Relaxed structures from a DFT study of the Σ9 (114)[1-10] symmetric tilt grain boundary in bcc Mo

They can include metastable forms and reference structures, such as a clean host or a free molecule. Learned potentials proposed many of the starting structures, and made any amorphous part.

One form of the boundary (Mo36), relaxed in r2SCAN:
{"group": "Cmc2_1", "cell": {"a": 4.456, "b": 9.452, "c": 27.294}, "sites": [["Mo", "4a", 0, 0.0206, 0.5779], ["Mo", "4a", 0, 0.032, 0.7798], ["Mo", "4a", 0, 0.0775, 0.388], ["Mo", "4a", 0, 0.0896, 0.9691], ["Mo", "4a", 0, 0.1368, 0.186], ["Mo", "4a", 0, 0.1413, 0.6779], ["Mo", "4a", 0, 0.188, 0.4967], ["Mo", "4a", 0, 0.2006, 0.8599], ["Mo", "4a", 0, 0.2431, 0.3052], ["Mo", "4a", 0, 0.2548, 0.0519], ["Mo", "4a", 0, 0.3059, 0.6038], ["Mo", "4a", 0, 0.3165, 0.7514], ["Mo", "4a", 0, 0.3541, 0.4141], ["Mo", "4a", 0, 0.3659, 0.9432], ["Mo", "4a", 0, 0.4123, 0.2286], ["Mo", "4a", 0, 0.4244, 0.1287], ["Mo", "4a", 0, 0.4635, 0.523], ["Mo", "4a", 0, 0.4757, 0.8343]]}

One form of the boundary (Mo34), relaxed in r2SCAN:
{"group": "Cmc2_1", "cell": {"a": 4.456, "b": 9.452, "c": 25.83}, "sites": [["Mo", "4a", 0, 0.0072, 0.5285], ["Mo", "4a", 0, 0.0494, 0.2259], ["Mo", "4a", 0, 0.0642, 0.3313], ["Mo", "4a", 0, 0.1045, 0.9131], ["Mo", "4a", 0, 0.119, 0.6443], ["Mo", "4a", 0, 0.1618, 0.1143], ["Mo", "4a", 0, 0.1765, 0.443], ["Mo", "4a", 0, 0.2256, 0.7694], ["Mo", "4a", 0, 0.2704, 0.9997], ["Mo", "4a", 0, 0.2848, 0.5577], ["Mo", "4a", 0, 0.3213, 0.2016], ["Mo", "4a", 0, 0.3344, 0.3584], ["Mo", "4a", 0, 0.3802, 0.8848], ["Mo", "4a", 0, 0.3944, 0.6718], ["Mo", "4a", 0, 0.4367, 0.0868], ["Mo", "4a", 0, 0.4525, 0.4715], ["Mo", "4a", 0, 0.4962, 0.2796]]}

One form of the boundary (Mo34), relaxed in r2SCAN:
{"group": "Cmc2_1", "cell": {"a": 4.456, "b": 9.452, "c": 25.829}, "sites": [["Mo", "4a", 0, 0.0071, 0.5564], ["Mo", "4a", 0, 0.0495, 0.2538], ["Mo", "4a", 0, 0.0642, 0.3592], ["Mo", "4a", 0, 0.1046, 0.941], ["Mo", "4a", 0, 0.1189, 0.6722], ["Mo", "4a", 0, 0.1618, 0.1423], ["Mo", "4a", 0, 0.1765, 0.4709], ["Mo", "4a", 0, 0.2256, 0.7974], ["Mo", "4a", 0, 0.2705, 0.0276], ["Mo", "4a", 0, 0.2848, 0.5857], ["Mo", "4a", 0, 0.3213, 0.2295], ["Mo", "4a", 0, 0.3344, 0.3863], ["Mo", "4a", 0, 0.3803, 0.9127], ["Mo", "4a", 0, 0.3943, 0.6997], ["Mo", "4a", 0, 0.4368, 0.1147], ["Mo", "4a", 0, 0.4524, 0.4995], ["Mo", "4a", 0, 0.4962, 0.3076]]}

One form of the boundary (Mo34), relaxed in r2SCAN:
{"group": "Cmc2_1", "cell": {"a": 4.456, "b": 9.452, "c": 25.829}, "sites": [["Mo", "4a", 0, 0.0072, 0.4405], ["Mo", "4a", 0, 0.0493, 0.1379], ["Mo", "4a", 0, 0.0641, 0.2433], ["Mo", "4a", 0, 0.1046, 0.8251], ["Mo", "4a", 0, 0.119, 0.5563], ["Mo", "4a", 0, 0.1618, 0.0264], ["Mo", "4a", 0, 0.1765, 0.355], ["Mo", "4a", 0, 0.2257, 0.6814], ["Mo", "4a", 0, 0.2705, 0.9117], ["Mo", "4a", 0, 0.2849, 0.4698], ["Mo", "4a", 0, 0.3212, 0.1136], ["Mo", "4a", 0, 0.3343, 0.2704], ["Mo", "4a", 0, 0.3802, 0.7968], ["Mo", "4a", 0, 0.3944, 0.5838], ["Mo", "4a", 0, 0.4367, 0.9988], ["Mo", "4a", 0, 0.4525, 0.3836], ["Mo", "4a", 0, 0.4961, 0.1917]]}

One form of the boundary (Mo34), relaxed in r2SCAN:
{"group": "P2_1/c", "cell": {"a": 4.456, "b": 25.372, "c": 5.225, "beta": 115.24}, "sites": [["Mo", "2d", 0.5, 0, 0.5], ["Mo", "4e", 0.055, 0.0584, 0.611], ["Mo", "4e", 0.119, 0.6458, 0.223], ["Mo", "4e", 0.1816, 0.175, 0.8204], ["Mo", "4e", 0.1895, 0.7319, 0.5533], ["Mo", "4e", 0.2221, 0.5293, 0.4441], ["Mo", "4e", 0.3332, 0.0875, 0.167], ["Mo", "4e", 0.3839, 0.2042, 0.3766], ["Mo", "4e", 0.3871, 0.6168, 0.7774]]}

One form of the boundary (Mo38), relaxed in r2SCAN:
{"group": "P2_1/c", "cell": {"a": 4.456, "b": 28.346, "c": 5.225, "beta": 115.24}, "sites": [["Mo", "2c", 0, 0, 0.5], ["Mo", "4e", 0.0404, 0.1828, 0.6247], ["Mo", "4e", 0.1111, 0.6046, 0.2222], ["Mo", "4e", 0.1618, 0.7089, 0.4308], ["Mo", "4e", 0.1674, 0.0784, 0.8338], ["Mo", "4e", 0.278, 0.5263, 0.5557], ["Mo", "4e", 0.3415, 0.1567, 0.1676], ["Mo", "4e", 0.3909, 0.6308, 0.7782], ["Mo", "4e", 0.4126, 0.2338, 0.4993], ["Mo", "4e", 0.4445, 0.0525, 0.3887]]}

The boundary's supercell (Mo144), relaxed in r2SCAN:
144
Lattice="8.9117 0 0 0 9.4523 0 0 0 27.2938" pbc="T T T"
Mo 3.334 2.699 0.627
Mo 7.79 2.699 0.627
Mo 1.106 7.425 0.627
Mo 5.562 7.425 0.627
Mo 3.335 0.038 1.418
Mo 7.791 0.038 1.418
Mo 1.107 4.764 1.418
Mo 5.563 4.764 1.418
Mo 1.107 2.162 2.125
Mo 5.563 2.162 2.125
Mo 3.335 6.888 2.125
Mo 7.791 6.888 2.125
Mo 3.337 4.192 2.838
Mo 7.792 4.192 2.837
Mo 1.108 8.918 2.839
Mo 5.564 8.918 2.838
Mo 3.337 1.643 3.51
Mo 7.793 1.643 3.51
Mo 1.109 6.368 3.51
Mo 5.565 6.368 3.51
Mo 1.113 1.03 4.857
Mo 5.568 1.03 4.857
Mo 3.341 5.756 4.856
Mo 7.796 5.756 4.856
Mo 1.117 3.659 5.059
Mo 5.569 3.659 5.057
Mo 3.341 8.385 5.057
Mo 7.8 8.385 5.058
Mo 3.345 1.55 6.236
Mo 7.8 1.549 6.236
Mo 1.117 6.275 6.236
Mo 5.573 6.275 6.236
Mo 3.347 4.113 6.864
Mo 7.802 4.113 6.863
Mo 1.119 8.839 6.863
Mo 5.574 8.839 6.863
Mo 1.12 2.076 7.635
Mo 5.576 2.077 7.635
Mo 3.348 6.803 7.635
Mo 7.804 6.803 7.635
Mo 1.12 4.675 8.327
Mo 5.576 4.675 8.327
Mo 3.348 9.401 8.326
Mo 7.804 9.401 8.326
Mo 3.349 2.605 9.123
Mo 7.805 2.605 9.123
Mo 1.121 7.332 9.123
Mo 5.577 7.332 9.123
Mo 1.122 0.48 9.822
Mo 5.578 0.48 9.822
Mo 3.35 5.206 9.822
Mo 7.805 5.206 9.822
Mo 1.122 3.107 10.588
Mo 5.578 3.107 10.588
Mo 3.35 7.833 10.587
Mo 7.806 7.833 10.587
Mo 3.35 0.995 11.301
Mo 7.806 0.995 11.301
Mo 1.123 5.721 11.301
Mo 5.578 5.721 11.301
Mo 3.351 3.642 12.097
Mo 7.807 3.642 12.097
Mo 1.123 8.368 12.097
Mo 5.578 8.368 12.097
Mo 1.122 1.528 12.804
Mo 5.578 1.527 12.804
Mo 3.351 6.254 12.804
Mo 7.806 6.254 12.804
Mo 5.578 4.15 13.557
Mo 1.122 4.15 13.557
Mo 3.35 8.876 13.557
Mo 7.806 8.876 13.557
Mo 3.35 2.027 14.274
Mo 7.806 2.027 14.274
Mo 1.122 6.753 14.274
Mo 5.578 6.754 14.274
Mo 3.349 4.688 15.065
Mo 7.805 4.688 15.065
Mo 1.121 9.415 15.065
Mo 5.577 9.414 15.065
Mo 1.121 2.564 15.772
Mo 5.577 2.564 15.772
Mo 3.349 7.29 15.772
Mo 7.805 7.29 15.772
Mo 3.347 0.534 16.485
Mo 7.803 0.534 16.486
Mo 1.12 5.26 16.484
Mo 5.575 5.26 16.485
Mo 3.347 3.084 17.157
Mo 7.803 3.084 17.157
Mo 1.119 7.81 17.157
Mo 5.574 7.809 17.157
Mo 1.116 3.697 18.503
Mo 5.57 3.697 18.503
Mo 3.343 8.422 18.504
Mo 7.799 8.422 18.504
Mo 1.111 1.068 18.705
Mo 5.571 1.068 18.704
Mo 3.343 5.794 18.704
Mo 7.795 5.793 18.706
Mo 3.339 3.177 19.883
Mo 7.795 3.178 19.883
Mo 1.111 7.903 19.883
Mo 5.567 7.903 19.883
Mo 3.337 0.613 20.51
Mo 7.793 0.613 20.51
Mo 1.109 5.339 20.51
Mo 5.565 5.339 20.51
Mo 1.108 2.65 21.282
Mo 5.564 2.65 21.282
Mo 3.336 7.376 21.282
Mo 7.792 7.376 21.282
Mo 1.108 0.051 21.973
Mo 5.563 0.051 21.973
Mo 3.336 4.777 21.974
Mo 7.792 4.777 21.974
Mo 3.335 2.121 22.77
Mo 7.79 2.121 22.77
Mo 1.107 6.847 22.77
Mo 5.563 6.847 22.77
Mo 1.106 4.246 23.469
Mo 5.562 4.246 23.469
Mo 3.334 8.972 23.469
Mo 7.79 8.972 23.469
Mo 1.106 1.619 24.234
Mo 5.562 1.619 24.234
Mo 3.334 6.345 24.235
Mo 7.79 6.345 24.235
Mo 3.333 3.731 24.948
Mo 7.789 3.731 24.948
Mo 1.106 8.457 24.948
Mo 5.561 8.457 24.948
Mo 3.333 1.084 25.744
Mo 7.789 1.084 25.744
Mo 1.105 5.81 25.744
Mo 5.561 5.81 25.744
Mo 1.105 3.199 26.451
Mo 5.561 3.199 26.451
Mo 3.333 7.925 26.451
Mo 7.789 7.925 26.451
Mo 1.106 0.576 27.204
Mo 5.562 0.576 27.204
Mo 3.334 5.302 27.204
Mo 7.789 5.302 27.204

The cleaved cell (Mo36), relaxed in r2SCAN:
36
Lattice="4.4559 0 0 -2.2279 4.7262 0 0 0 40.2938" pbc="T T F"
Mo 1.112 1.05 7.223
Mo 1.112 3.507 7.859
Mo 3.34 1.492 8.485
Mo -1.116 4.132 9.18
Mo 1.112 2.071 10.012
Mo 1.112 4.676 10.734
Mo -1.116 2.564 11.474
Mo 1.112 0.453 12.205
Mo 1.112 3.085 12.97
Mo 3.34 0.989 13.689
Mo -1.116 3.625 14.447
Mo 1.112 1.516 15.177
Mo 1.112 4.133 15.927
Mo 3.34 2.015 16.652
Mo -1.116 4.672 17.425
Mo 1.112 2.558 18.149
Mo 3.34 0.533 18.847
Mo -1.116 3.082 19.533
Mo 1.112 3.729 20.875
Mo 1.112 1.107 21.102
Mo -1.116 3.213 22.259
Mo 3.34 0.646 22.891
Mo 1.112 2.685 23.655
Mo 1.112 0.084 24.35
Mo 3.34 2.154 25.143
Mo 1.112 4.276 25.858
Mo 1.112 1.648 26.602
Mo -1.116 3.757 27.318
Mo 3.34 1.116 28.102
Mo 1.112 3.231 28.825
Mo 1.112 0.619 29.564
Mo -1.116 2.738 30.279
Mo 3.34 0.07 31.118
Mo 1.112 2.158 31.809
Mo -1.116 4.182 32.434
Mo 3.34 1.725 33.07
